Relaxed structures from a DFT study of one Au atom on free-standing monolayer h-BN with a 21.8° tilt boundary of pentagons and heptagons, with N-N bonds

They can include metastable forms and reference structures, such as a clean host or a free molecule. Learned potentials proposed many of the starting structures, and made any amorphous part.

A slab (AuB48N48, net moment 1 μB), relaxed in r2SCAN+rVV10:
97
Lattice="13.253 0 0 0 19.338 0 0 0 14" pbc="T T F"
N 2.936 0.009 5.597
N 9.559 0.007 5.607
B 3.8 1.119 5.717
B 10.422 1.114 5.74
B 10.419 18.238 5.731
N 5.171 0.724 5.777
N 11.796 0.722 5.781
B 3.798 18.241 5.752
N 5.169 18.633 5.799
N 11.796 18.632 5.765
B 1.55 0.035 5.879
B 8.165 0.009 5.875
N 3.308 2.411 5.93
N 0.972 1.386 5.983
N 7.597 1.37 6.027
B 6.188 1.694 6.01
B 12.813 1.697 5.998
N 9.932 2.402 5.971
N 3.309 16.952 5.99
N 9.931 16.951 5.976
B 6.187 17.666 6.037
B 12.795 17.661 6.035
N 7.597 17.986 6.037
B 1.883 2.544 6.077
B 8.506 2.53 6.118
B 8.505 16.826 6.136
N 0.969 17.992 6.06
N 5.694 3.071 6.194
N 12.319 3.071 6.194
B 4.282 3.42 6.215
B 10.907 3.415 6.238
N 5.694 16.291 6.242
N 12.318 16.286 6.224
B 1.894 16.814 6.162
B 4.284 15.943 6.277
B 10.904 15.941 6.261
N 1.411 3.875 6.361
N 8.037 3.866 6.395
B -0.001 4.147 6.433
B 6.625 4.144 6.446
N 1.411 15.487 6.422
N 8.037 15.494 6.431
N 3.801 4.735 6.537
B 6.626 15.218 6.493
B 13.251 15.214 6.483
N 10.426 4.731 6.56
B 2.365 4.939 6.607
B 8.991 4.933 6.633
N 3.801 14.63 6.606
N 10.425 14.629 6.595
N 6.157 5.485 6.736
N 12.783 5.486 6.73
B 2.366 14.423 6.673
B 8.99 14.427 6.672
B 4.752 5.797 6.793
B 11.377 5.795 6.801
B 11.377 13.565 6.841
N 6.157 13.878 6.788
N 12.783 13.876 6.778
B 4.752 13.566 6.85
N 1.885 6.244 6.969
N 8.511 6.24 6.986
B 0.464 6.54 7.021
B 7.091 6.538 7.031
N 1.885 13.118 7.026
N 8.511 13.121 7.028
N 4.287 7.133 7.102
N 10.914 7.132 7.109
N 4.287 12.228 7.147
N 10.913 12.228 7.142
B 0.464 12.821 7.069
B 7.091 12.822 7.073
B 2.86 7.263 7.268
B 9.486 7.261 7.277
N 6.607 7.888 7.334
N 13.233 7.888 7.329
B 5.197 8.273 7.301
B 11.823 8.273 7.3
B 5.197 11.084 7.325
B 11.823 11.084 7.322
B 2.86 12.095 7.313
B 9.486 12.096 7.31
N 4.648 9.678 7.447
N 11.274 9.678 7.446
N 6.607 11.47 7.362
N 13.233 11.469 7.36
N 2.375 8.5 7.72
N 9.002 8.501 7.724
B 0.977 8.847 7.663
B 7.603 8.847 7.666
B 3.207 9.676 7.677
B 9.833 9.677 7.676
B 0.977 10.506 7.68
B 7.603 10.506 7.679
N 2.375 10.852 7.746
N 9.002 10.852 7.743
Au 1.079 18.301 8.403

A slab (AuB48N48, net moment 1 μB), relaxed in r2SCAN+rVV10:
97
Lattice="13.253 0 0 0 19.338 0 0 0 14" pbc="T T F"
N 2.923 19.332 5.588
N 9.549 19.328 5.631
B 3.787 1.104 5.697
B 3.785 18.228 5.738
B 10.41 18.213 5.67
N 11.789 18.604 5.726
N 5.16 0.71 5.753
N 9.92 16.917 5.848
N 5.158 18.619 5.779
N 11.782 0.668 5.945
B 10.396 1.08 5.873
N 3.297 2.397 5.913
B 1.531 19.334 5.856
B 8.149 19.325 5.869
N 7.583 1.347 6.048
N 0.969 1.359 5.994
B 6.175 1.676 6.008
B 8.495 16.798 6.037
N 3.294 16.942 5.98
B 6.174 17.646 5.989
B 12.809 17.634 5.985
N 0.958 17.972 6.024
N 7.586 17.961 5.975
B 12.819 1.67 6.126
N 9.92 2.37 6.08
B 1.874 2.523 6.077
N 12.311 16.261 6.143
B 1.869 16.812 6.121
B 8.49 2.505 6.174
N 5.683 3.054 6.196
N 12.31 3.051 6.245
B 4.271 3.403 6.21
B 4.269 15.929 6.24
B 10.897 15.912 6.152
N 5.681 16.271 6.189
B 10.898 3.39 6.311
N 8.026 15.467 6.332
N 8.024 3.844 6.427
N 1.402 3.853 6.379
B 6.614 15.195 6.418
B 13.242 15.191 6.418
N 1.399 15.476 6.389
B 6.613 4.126 6.459
B 13.244 4.128 6.462
N 3.79 4.717 6.541
N 10.416 14.601 6.49
N 10.416 4.709 6.599
B 2.355 4.92 6.616
B 2.353 14.41 6.629
B 8.98 14.4 6.571
N 3.788 14.613 6.56
B 8.979 4.911 6.666
N 6.145 5.468 6.743
N 12.773 5.468 6.747
N 6.145 13.857 6.718
N 12.773 13.852 6.707
B 4.74 5.779 6.796
B 11.368 5.777 6.823
B 4.74 13.548 6.795
B 11.367 13.541 6.757
N 8.501 13.098 6.94
N 1.875 6.226 6.975
N 8.5 6.221 7.003
B 0.455 6.524 7.026
B 7.079 6.521 7.039
B 0.453 12.802 7.013
B 7.08 12.802 7
N 1.874 13.102 6.977
N 4.277 7.117 7.098
N 10.903 7.115 7.116
N 4.276 12.211 7.099
N 10.903 12.207 7.071
B 9.475 12.078 7.239
B 2.849 7.248 7.265
B 9.475 7.246 7.285
N 6.596 7.873 7.33
N 13.223 7.875 7.322
B 5.186 8.258 7.288
B 11.813 8.258 7.292
B 5.186 11.069 7.282
B 11.813 11.067 7.275
N 6.596 11.453 7.306
N 13.222 11.453 7.316
B 2.849 12.08 7.268
N 4.637 9.664 7.421
N 11.263 9.664 7.418
B 0.966 8.835 7.648
B 9.823 9.665 7.648
B 0.966 10.494 7.647
B 7.593 10.495 7.637
N 2.365 8.488 7.709
N 8.991 8.49 7.716
B 7.592 8.835 7.651
B 3.196 9.664 7.652
N 2.364 10.84 7.71
N 8.991 10.842 7.694
Au 12.01 0.85 8.412

A slab (AuB48N48, net moment 1 μB), relaxed in r2SCAN+rVV10:
97
Lattice="13.253 0 0 0 19.338 0 0 0 14" pbc="T T F"
N 2.918 19.331 5.592
N 9.542 19.332 5.607
B 10.403 1.101 5.732
B 3.783 18.22 5.706
B 10.405 18.226 5.737
N 5.152 0.705 5.799
N 11.78 0.707 5.766
B 3.781 1.097 5.755
N 5.154 18.615 5.768
N 11.779 18.617 5.781
N 3.29 16.927 5.914
B 1.533 19.303 5.877
B 8.148 19.33 5.871
N 7.58 1.352 6.036
B 6.17 1.673 6.038
B 12.778 1.677 6.041
N 3.292 2.385 6
N 9.914 2.388 5.979
N 9.915 16.936 5.962
B 6.171 17.644 5.998
B 12.796 17.642 5.992
N 0.955 17.952 5.976
N 7.58 17.968 6.018
N 0.952 1.345 6.068
B 8.488 2.512 6.138
B 1.866 16.794 6.063
B 8.489 16.808 6.106
B 1.877 2.523 6.172
N 5.677 3.047 6.248
N 12.301 3.052 6.23
B 4.265 15.918 6.197
B 10.89 15.923 6.225
N 5.677 16.266 6.177
N 12.302 16.267 6.183
B 4.267 3.394 6.286
B 10.887 3.397 6.266
N 1.394 15.462 6.344
N 1.394 3.85 6.433
N 8.02 3.844 6.435
B 6.608 15.193 6.427
B 13.235 15.19 6.418
N 8.02 15.471 6.377
B 6.609 4.12 6.498
B 13.233 4.124 6.491
N 3.784 14.601 6.518
N 10.409 14.606 6.542
N 3.784 4.707 6.614
N 10.408 4.709 6.6
B 2.348 14.398 6.589
B 8.973 14.404 6.614
B 2.349 4.914 6.681
B 8.973 4.911 6.675
N 6.14 13.852 6.716
N 12.766 13.851 6.713
N 6.14 5.46 6.793
N 12.766 5.462 6.783
B 11.36 5.773 6.845
B 4.734 13.54 6.774
B 11.36 13.542 6.784
B 4.735 5.771 6.855
N 1.868 6.22 7.031
N 8.494 6.218 7.03
B 0.447 12.798 7.005
B 7.073 12.799 7.012
N 1.868 13.093 6.952
N 8.494 13.097 6.966
B 0.447 6.517 7.072
B 7.073 6.516 7.075
N 4.27 7.11 7.149
N 10.896 7.111 7.142
N 4.27 12.205 7.085
N 10.896 12.206 7.093
B 2.843 7.244 7.315
B 9.469 7.242 7.311
B 5.18 8.255 7.323
B 11.806 8.255 7.319
B 5.18 11.065 7.288
B 11.806 11.066 7.289
N 13.216 11.45 7.316
N 6.59 11.45 7.319
B 2.843 12.075 7.252
B 9.469 12.077 7.261
N 6.59 7.869 7.361
N 13.216 7.87 7.36
N 4.63 9.661 7.44
N 11.257 9.661 7.439
N 2.358 8.488 7.744
N 8.985 8.488 7.741
B 0.96 8.834 7.677
B 7.586 8.834 7.675
B 3.19 9.664 7.67
B 9.816 9.663 7.669
B 0.959 10.493 7.654
B 7.586 10.493 7.655
N 2.358 10.84 7.71
N 8.984 10.839 7.711
Au 1.048 1.013 8.408

A slab (AuB48N48, net moment 1 μB), relaxed in r2SCAN+rVV10:
97
Lattice="13.253 0 0 0 19.338 0 0 0 14" pbc="T T F"
Au 11.587 17.994 4.826
B 10.421 18.203 6.973
N 2.941 19.331 7.041
N 9.562 19.333 6.977
N 11.822 18.627 7.124
N 5.178 0.71 7.208
B 3.805 1.102 7.154
B 10.418 1.081 7.241
B 3.805 18.227 7.194
N 5.176 18.619 7.235
N 11.798 0.691 7.304
B 1.55 19.333 7.31
B 8.174 19.326 7.286
N 3.312 2.392 7.384
N 9.939 16.934 7.354
B 12.838 17.634 7.439
N 7.606 17.968 7.44
N 7.604 1.344 7.499
N 0.978 1.354 7.462
B 6.195 1.672 7.465
B 12.825 1.668 7.504
N 9.938 2.357 7.541
B 8.517 16.811 7.538
N 3.314 16.943 7.452
B 6.196 17.651 7.459
N 0.98 17.975 7.497
B 1.889 2.517 7.55
B 8.509 2.498 7.636
B 1.892 16.814 7.602
N 5.701 3.049 7.661
N 12.327 3.032 7.737
B 4.288 3.398 7.678
B 4.29 15.934 7.725
B 10.91 15.936 7.682
N 5.702 16.279 7.678
N 12.329 16.281 7.67
B 10.913 3.373 7.794
N 1.418 3.845 7.856
N 8.042 3.835 7.905
B 6.631 4.119 7.928
B 0.007 15.206 7.937
B 6.635 15.208 7.928
N 1.418 15.485 7.89
N 8.047 15.485 7.864
B 0.006 4.114 7.95
N 3.807 4.712 8.01
N 10.435 14.627 8.042
N 10.433 4.693 8.096
B 2.372 4.914 8.087
B 8.996 4.9 8.147
B 2.373 14.418 8.126
B 8.999 14.42 8.107
N 3.808 14.621 8.056
N 6.163 5.462 8.211
N 12.79 5.454 8.24
N 6.165 13.868 8.225
N 12.791 13.869 8.232
B 4.758 5.776 8.26
B 11.384 5.764 8.312
B 4.76 13.556 8.29
B 11.384 13.56 8.288
N 1.892 6.22 8.444
N 8.518 6.215 8.475
B 0.471 6.516 8.501
B 7.097 6.516 8.503
B 0.471 12.812 8.514
B 7.099 12.812 8.504
N 1.892 13.11 8.473
N 8.52 13.111 8.462
N 4.294 7.114 8.559
N 10.921 7.107 8.591
N 4.295 12.216 8.584
N 10.921 12.219 8.582
B 2.867 7.245 8.724
B 9.492 7.241 8.75
B 5.204 8.257 8.748
B 2.868 12.084 8.749
B 9.493 12.086 8.741
N 6.613 7.871 8.788
N 13.24 7.87 8.789
B 11.83 8.255 8.761
B 5.205 11.072 8.758
B 11.83 11.074 8.761
N 6.614 11.458 8.791
N 13.24 11.458 8.8
N 4.656 9.664 8.884
N 11.282 9.664 8.889
B 0.984 8.833 9.103
B 7.609 8.835 9.105
B 3.215 9.663 9.11
B 9.84 9.664 9.111
B 0.984 10.493 9.111
B 7.61 10.494 9.105
N 2.382 8.488 9.161
N 9.008 8.489 9.168
N 2.382 10.838 9.174
N 9.009 10.84 9.167

A slab (AuB48N48, net moment 1 μB), relaxed in r2SCAN+rVV10:
97
Lattice="13.253 0 0 0 19.338 0 0 0 14" pbc="T T F"
Au 2.468 19.329 4.772
N 2.901 0 7.061
N 9.529 0 7.107
B 3.775 1.118 7.214
B 10.392 1.107 7.238
B 3.775 18.22 7.217
B 10.392 18.231 7.24
B 1.488 0 7.349
N 5.138 0.715 7.28
N 11.765 0.714 7.291
N 5.138 18.624 7.282
N 11.765 18.624 7.292
B 8.136 0 7.368
N 0.939 1.359 7.54
N 7.566 1.361 7.526
B 6.158 1.684 7.517
B 12.78 1.682 7.525
N 3.274 2.392 7.479
N 9.9 2.395 7.472
N 3.274 16.947 7.485
N 9.9 16.943 7.475
B 6.158 17.654 7.52
B 12.78 17.656 7.528
N 0.939 17.979 7.544
N 7.566 17.977 7.528
B 1.847 2.52 7.629
B 8.475 2.522 7.621
B 1.847 16.819 7.634
B 8.475 16.817 7.625
N 5.662 3.057 7.72
N 12.288 3.057 7.722
N 5.662 16.282 7.725
N 12.288 16.281 7.727
B 4.25 3.403 7.757
B 10.875 3.404 7.751
B 4.25 15.935 7.763
B 10.875 15.935 7.756
N 1.379 3.852 7.917
N 8.005 3.855 7.908
N 1.379 15.487 7.923
N 8.005 15.484 7.913
B 6.594 4.131 7.967
B 13.219 4.13 7.971
B 6.594 15.207 7.972
B 13.219 15.209 7.976
N 3.768 4.716 8.086
N 10.395 4.719 8.078
B 8.959 4.921 8.147
N 3.768 14.623 8.092
N 10.395 14.62 8.083
B 2.332 4.919 8.154
B 2.332 14.42 8.161
B 8.959 14.418 8.152
N 6.125 5.471 8.262
N 12.751 5.471 8.262
B 4.719 5.781 8.325
B 11.346 5.782 8.321
B 4.719 13.557 8.331
B 11.346 13.556 8.326
N 6.125 13.868 8.267
N 12.751 13.868 8.267
N 1.853 6.227 8.505
N 8.48 6.228 8.501
B 0.432 6.525 8.548
B 7.059 6.526 8.547
N 1.853 13.112 8.51
N 8.48 13.11 8.505
N 4.255 7.119 8.625
N 10.882 7.12 8.622
N 4.255 12.219 8.629
N 10.882 12.218 8.625
B 0.432 12.813 8.552
B 7.059 12.812 8.551
B 2.828 7.25 8.789
B 9.454 7.251 8.787
N 6.575 7.877 8.843
N 13.201 7.877 8.842
B 5.165 8.262 8.808
B 11.791 8.263 8.807
B 5.165 11.076 8.81
B 11.791 11.075 8.809
N 6.575 11.461 8.845
N 13.201 11.461 8.845
B 2.828 12.088 8.793
B 9.454 12.087 8.79
N 4.616 9.669 8.943
N 11.242 9.669 8.942
N 2.343 8.493 9.226
N 8.97 8.493 9.226
B 0.944 8.839 9.164
B 7.571 8.839 9.165
B 3.175 9.669 9.169
B 9.802 9.669 9.169
B 0.944 10.498 9.165
B 7.571 10.498 9.166
N 2.343 10.845 9.228
N 8.97 10.845 9.228

A slab (AuB48N48, net moment 1 μB), relaxed in r2SCAN+rVV10:
97
Lattice="13.253 0 0 0 19.338 0 0 0 14" pbc="T T F"
N 11.584 17.804 5.109
Au 13.2 19.06 5.08
N 0.742 17.167 5.275
B 12.606 16.852 5.557
N 11.955 1.23 5.69
B 10.392 18.053 5.883
B 1.557 0.586 5.991
B 1.778 16.501 6.031
B 10.57 1.181 6.117
N 9.703 19.323 6.093
N 2.875 0.126 6.189
N 3.212 16.891 6.233
B 3.683 18.248 6.229
B 12.842 2.127 6.328
N 1.034 1.839 6.379
N 12.185 15.824 6.413
B 8.287 0.001 6.53
N 9.876 16.86 6.505
N 5.083 18.625 6.477
B 3.799 1.175 6.58
N 5.15 0.716 6.668
N 10.02 2.393 6.737
N 1.356 15.251 6.682
B 4.206 15.923 6.728
B 6.149 17.672 6.68
N 7.597 17.999 6.694
N 7.676 1.345 6.817
B 10.795 15.759 6.777
N 5.636 16.287 6.848
B 8.47 16.808 6.831
B 6.236 1.65 6.921
N 3.362 2.479 6.904
B 1.964 2.794 6.899
B 13.203 14.94 6.883
B 8.593 2.507 6.988
N 12.358 3.298 6.984
B 10.928 3.478 7.097
N 3.759 14.591 7.128
B 2.327 14.317 7.192
B 6.566 15.23 7.239
N 5.755 3.03 7.255
B 4.35 3.426 7.313
N 7.983 15.509 7.262
N 8.104 3.828 7.412
N 1.464 4.026 7.391
B 0.041 4.286 7.437
N 10.351 14.582 7.446
B 6.689 4.104 7.52
B 4.711 13.565 7.544
N 10.45 4.744 7.602
N 12.744 13.759 7.552
N 6.114 13.888 7.575
B 8.92 14.433 7.583
N 3.854 4.73 7.725
B 9.021 4.924 7.696
B 11.329 13.528 7.732
B 2.423 5.006 7.796
N 1.864 13.079 7.781
N 6.204 5.451 7.856
N 12.81 5.552 7.9
B 11.392 5.815 7.924
N 4.264 12.232 7.934
B 0.447 12.766 7.929
B 4.802 5.787 7.965
B 7.04 12.849 7.983
N 8.457 13.147 8.015
N 8.537 6.228 8.089
B 7.119 6.526 8.119
N 1.923 6.274 8.242
B 5.177 11.107 8.226
B 2.847 12.096 8.151
N 10.876 12.234 8.178
B 0.493 6.58 8.262
N 4.319 7.13 8.276
N 10.924 7.144 8.262
N 6.577 11.496 8.299
B 9.441 12.125 8.334
B 9.492 7.27 8.387
N 6.621 7.889 8.371
B 5.215 8.286 8.367
N 4.652 9.701 8.445
B 11.803 11.097 8.391
N 13.222 11.463 8.388
B 2.899 7.29 8.502
B 11.83 8.292 8.475
N 13.248 7.92 8.572
N 11.259 9.698 8.565
B 7.595 8.868 8.686
B 3.223 9.719 8.737
B 9.81 9.704 8.747
B 7.569 10.533 8.665
N 2.386 10.897 8.73
N 8.99 8.522 8.79
B 0.987 10.538 8.758
N 8.964 10.88 8.77
N 2.41 8.542 8.92
B 1.003 8.884 8.868

A slab (AuB48N48, net moment 1 μB), relaxed in r2SCAN+rVV10:
97
Lattice="13.253 0 0 0 19.338 0 0 0 14" pbc="T T F"
N 11.779 18.466 5.489
N 9.908 16.918 5.947
B 10.448 18.238 5.935
N 2.907 0.022 6.016
B 12.78 17.572 5.959
N 12.308 16.186 6.146
B 3.777 18.25 6.058
N 5.155 18.635 6.134
B 1.496 0.003 6.245
N 5.164 0.723 6.199
B 3.784 1.115 6.181
B 10.882 15.88 6.166
B 8.501 16.797 6.23
N 3.286 16.947 6.184
N 0.926 17.954 6.186
B 1.855 16.803 6.265
B 6.183 17.659 6.266
N 7.6 17.968 6.286
N 3.295 2.398 6.434
B 4.267 15.93 6.411
N 5.681 16.276 6.386
B 8.209 19.309 6.447
B 6.194 1.663 6.5
N 10.408 14.572 6.54
B 13.241 15.143 6.467
N 1.395 15.449 6.471
N 8.025 15.457 6.478
N 9.64 19.283 6.482
N 7.606 1.323 6.618
N 0.947 1.358 6.568
B 1.868 2.522 6.596
B 6.614 15.193 6.584
N 5.696 3.045 6.687
B 4.28 3.402 6.697
B 2.353 14.396 6.743
B 8.975 14.383 6.678
N 3.788 14.604 6.695
B 8.514 2.471 6.818
B 11.361 13.522 6.849
N 12.771 13.817 6.794
B 12.826 1.7 6.913
N 12.32 3.072 6.876
N 8.039 3.833 6.939
N 1.408 3.867 6.858
B 6.626 4.121 6.929
B 0 4.157 6.945
N 6.144 13.854 6.881
B 10.461 0.995 6.952
N 9.941 2.309 6.951
B 10.903 3.372 6.994
N 3.8 4.726 6.992
B 4.74 13.547 6.956
N 10.42 4.715 7.112
B 2.365 4.936 7.055
B 8.984 4.914 7.149
N 1.873 13.095 7.12
N 8.5 13.092 7.089
N 6.156 5.475 7.169
N 12.779 5.503 7.16
B 4.751 5.793 7.212
B 11.371 5.798 7.247
N 10.9 12.207 7.236
B 0.453 12.791 7.161
B 7.079 12.806 7.179
N 11.835 0.756 7.325
N 4.277 12.219 7.296
N 8.504 6.241 7.417
N 1.883 6.253 7.371
B 7.085 6.539 7.437
B 0.463 6.559 7.409
B 9.474 12.086 7.423
N 4.284 7.138 7.478
N 10.905 7.144 7.489
B 5.187 11.087 7.527
B 11.812 11.082 7.501
N 6.597 11.47 7.538
N 13.223 11.463 7.536
B 2.849 12.093 7.466
B 2.857 7.278 7.643
B 5.191 8.284 7.635
B 11.816 8.289 7.628
B 9.478 7.274 7.665
N 6.6 7.9 7.69
N 13.228 7.912 7.676
N 4.639 9.691 7.724
N 11.262 9.691 7.711
B 9.823 9.7 7.949
B 0.968 10.527 7.925
B 7.594 10.528 7.911
B 0.972 8.873 7.989
B 7.595 8.871 7.989
B 3.2 9.7 7.962
N 2.366 10.878 7.975
N 8.993 10.878 7.951
N 2.371 8.526 8.065
N 8.994 8.528 8.068
Au 12.269 18.586 8.511

A slab (AuB48N48, net moment 1 μB), relaxed in r2SCAN+rVV10:
97
Lattice="13.253 0 0 0 19.338 0 0 0 14" pbc="T T F"
N 11.054 17.704 4.962
B 11.926 16.799 5.503
Au 12.874 18.582 5.735
B 10.141 17.994 6.057
N 12.059 15.78 6.43
N 9.602 19.283 6.471
N 11.938 0.912 6.601
N 3.045 0.108 6.726
B 10.522 1.038 6.734
N 9.802 16.843 6.866
B 3.832 18.294 6.902
B 1.663 0.121 7.007
B 3.901 1.185 6.967
B 10.707 15.736 7.038
N 5.209 18.665 7.039
B 8.255 19.333 7.023
N 5.255 0.75 7.069
B 13.164 15.069 7.112
B 1.826 16.887 7.063
N 3.286 17.003 7.082
N 1.076 18.146 7.068
N 1.062 1.463 7.238
B 12.899 1.792 7.165
N 10.028 2.305 7.246
N 1.309 15.495 7.187
N 7.699 1.345 7.308
B 6.285 1.686 7.332
N 3.392 2.454 7.265
B 6.204 17.699 7.302
N 7.62 18.009 7.29
B 8.606 2.489 7.417
B 1.964 2.591 7.407
B 4.249 15.993 7.415
B 8.467 16.823 7.38
N 12.391 3.104 7.541
N 5.669 16.333 7.501
N 5.778 3.063 7.56
B 4.365 3.434 7.596
B 10.966 3.367 7.557
B 2.295 14.456 7.605
N 8.121 3.832 7.722
N 1.479 3.905 7.743
N 12.728 13.832 7.731
N 3.744 14.667 7.676
B 6.707 4.13 7.791
B 0.065 4.169 7.814
N 10.344 14.604 7.804
B 6.581 15.27 7.845
N 3.865 4.742 7.945
N 10.48 4.692 7.899
N 7.994 15.543 7.855
B 9.05 4.912 7.953
B 2.427 4.956 8.007
N 1.843 13.139 8.002
B 11.327 13.547 7.979
B 4.703 13.613 8.014
N 6.216 5.478 8.068
N 12.83 5.494 8.117
B 11.418 5.777 8.144
B 0.43 12.818 8.1
N 6.108 13.929 8.111
B 8.925 14.458 8.057
B 4.81 5.804 8.156
N 8.558 6.234 8.269
B 7.137 6.544 8.309
N 4.261 12.259 8.257
N 1.929 6.259 8.359
B 0.504 6.553 8.39
N 4.325 7.149 8.434
N 10.944 7.128 8.41
B 2.829 12.131 8.359
N 10.882 12.247 8.413
B 7.041 12.871 8.431
N 8.464 13.164 8.446
B 9.516 7.269 8.543
B 5.178 11.122 8.525
B 11.806 11.1 8.548
N 13.214 11.489 8.5
B 2.897 7.291 8.609
N 0.001 7.907 8.649
N 6.634 7.905 8.565
B 5.223 8.299 8.558
B 11.841 8.281 8.59
B 9.457 12.13 8.649
N 4.652 9.713 8.652
N 11.275 9.695 8.705
N 6.579 11.504 8.66
B 0.97 10.54 8.832
N 2.361 10.898 8.836
N 9.015 8.52 8.948
B 0.993 8.884 8.924
B 7.617 8.869 8.89
B 3.21 9.724 8.862
B 9.833 9.697 8.933
B 7.587 10.529 8.95
N 2.396 8.548 8.994
N 8.988 10.87 9.038

A slab (AuB48N48, net moment 1 μB), relaxed in r2SCAN+rVV10:
97
Lattice="13.253 0 0 0 19.338 0 0 0 14" pbc="T T F"
Au 12.375 0.009 4.805
N 11.776 1.312 6.25
N 11.776 18.03 6.248
N 9.616 0.001 6.695
B 10.432 1.202 6.746
B 10.432 18.136 6.744
N 2.906 0 6.944
B 1.477 0 7.072
B 3.778 1.105 7.107
B 12.781 1.877 7.082
B 12.78 17.462 7.079
B 3.779 18.233 7.103
B 8.237 0 7.18
N 5.158 0.714 7.171
N 0.915 1.399 7.204
N 0.915 17.94 7.2
N 5.158 18.624 7.169
N 7.62 1.334 7.431
B 6.197 1.657 7.44
N 3.29 2.393 7.362
N 3.29 16.944 7.352
B 6.197 17.681 7.437
N 7.62 18.005 7.43
N 9.938 2.346 7.454
B 1.856 2.525 7.477
B 1.856 16.813 7.47
N 9.938 16.992 7.452
B 8.519 2.48 7.635
B 8.519 16.858 7.632
N 5.694 3.03 7.684
B 4.276 3.383 7.699
B 4.276 15.955 7.692
N 12.31 16.249 7.746
N 5.694 16.308 7.679
N 12.31 3.089 7.75
B 10.891 3.375 7.804
B 10.891 15.963 7.799
N 1.403 3.845 7.875
N 1.403 15.493 7.867
N 8.039 3.802 7.992
B 6.625 4.091 7.993
B 13.25 4.128 8.035
N 3.798 14.641 8.048
B 6.625 15.246 7.988
B 13.25 15.209 8.029
N 8.039 15.535 7.988
N 3.798 4.696 8.055
B 2.361 4.902 8.142
B 2.361 14.436 8.134
N 10.415 4.67 8.214
N 10.415 14.668 8.209
B 8.981 4.875 8.257
N 6.155 5.439 8.278
B 4.75 5.758 8.312
B 4.75 13.579 8.306
N 6.155 13.899 8.273
B 8.981 14.463 8.253
N 12.779 5.449 8.387
B 11.369 5.744 8.447
B 11.369 13.594 8.442
N 12.779 13.889 8.381
N 1.884 6.207 8.527
N 1.884 13.131 8.52
N 8.503 6.194 8.575
B 0.463 6.511 8.614
B 7.083 6.499 8.571
N 4.286 7.104 8.598
N 4.286 12.233 8.593
B 0.463 12.827 8.608
B 7.083 12.839 8.568
N 8.503 13.144 8.572
N 10.907 7.094 8.708
N 10.907 12.244 8.705
B 2.86 7.239 8.773
B 9.476 7.23 8.833
N 6.6 7.863 8.817
B 5.193 8.253 8.771
B 5.193 11.085 8.769
N 6.599 11.475 8.816
B 2.86 12.099 8.768
B 9.476 12.108 8.831
N 13.23 7.869 8.883
B 11.817 8.25 8.858
N 4.649 9.669 8.889
B 11.817 11.088 8.856
N 13.23 11.469 8.878
N 11.269 9.669 8.966
B 7.591 8.838 9.114
B 3.209 9.669 9.117
B 7.591 10.5 9.115
N 2.379 8.493 9.184
N 8.987 8.495 9.194
B 0.98 8.839 9.153
B 9.822 9.67 9.152
B 0.98 10.499 9.151
N 2.379 10.846 9.182
N 8.987 10.844 9.195

A slab (AuB48N48, net moment 1 μB), relaxed in r2SCAN+rVV10:
97
Lattice="13.253 0 0 0 19.338 0 0 0 14" pbc="T T F"
Au 11.627 1.305 4.818
B 10.441 1.108 6.966
N 2.961 19.319 7.041
N 9.582 19.316 6.978
N 11.841 0.685 7.118
N 5.197 0.695 7.226
B 3.825 1.087 7.18
B 3.825 18.211 7.168
N 5.198 18.604 7.217
N 9.959 2.381 7.333
B 10.438 18.232 7.25
N 11.818 18.623 7.308
B 1.57 19.319 7.31
B 8.194 19.325 7.287
N 7.626 1.347 7.429
B 6.216 1.665 7.443
B 12.857 1.682 7.422
N 3.334 2.373 7.424
N 3.332 16.924 7.412
N 1 1.342 7.482
B 8.537 2.505 7.517
B 6.215 17.644 7.483
B 12.845 17.647 7.519
N 0.998 17.962 7.476
N 7.624 17.972 7.513
B 1.912 2.503 7.575
N 5.722 3.039 7.65
N 12.348 3.036 7.645
B 1.909 16.8 7.576
N 9.958 16.959 7.563
B 4.31 3.384 7.693
B 10.93 3.381 7.654
B 4.308 15.92 7.712
N 5.721 16.269 7.692
B 8.529 16.819 7.659
N 8.067 3.833 7.834
B 10.933 15.945 7.822
N 12.347 16.286 7.763
N 1.438 3.834 7.856
B 0.027 4.112 7.905
B 6.655 4.111 7.897
N 1.438 15.474 7.89
N 8.062 15.483 7.937
N 3.828 4.699 8.019
N 10.455 4.692 8.009
N 3.827 14.607 8.048
B 0.026 15.204 7.981
B 6.651 15.199 7.962
B 2.393 4.902 8.091
B 9.019 4.899 8.076
B 2.392 14.405 8.124
N 10.453 14.626 8.13
N 12.81 5.449 8.2
N 6.185 5.451 8.194
N 6.183 13.857 8.247
B 9.016 14.418 8.182
B 4.78 5.763 8.258
B 11.404 5.758 8.258
B 4.778 13.543 8.295
B 11.404 13.554 8.343
N 12.81 13.864 8.273
N 1.912 6.209 8.44
N 8.54 6.206 8.431
B 0.491 6.506 8.485
B 7.119 6.505 8.477
B 0.491 12.802 8.531
B 7.117 12.801 8.534
N 1.912 13.098 8.479
N 8.538 13.104 8.508
N 4.315 7.101 8.559
N 10.942 7.098 8.558
N 4.314 12.203 8.588
N 10.941 12.21 8.616
B 2.888 7.232 8.724
B 9.514 7.23 8.718
B 5.225 8.243 8.745
B 11.85 8.242 8.747
N 0.007 7.857 8.78
N 6.634 7.857 8.774
B 5.224 11.059 8.766
B 11.85 11.061 8.776
N 0.007 11.446 8.809
N 6.633 11.445 8.809
B 2.887 12.071 8.752
B 9.512 12.075 8.775
N 4.676 9.65 8.887
N 11.302 9.651 8.89
B 1.004 8.819 9.102
B 7.63 8.819 9.097
B 3.235 9.649 9.111
B 9.86 9.648 9.112
B 1.004 10.479 9.114
B 7.63 10.478 9.115
N 2.402 8.474 9.16
N 9.029 8.472 9.154
N 2.402 10.825 9.177
N 9.028 10.823 9.182
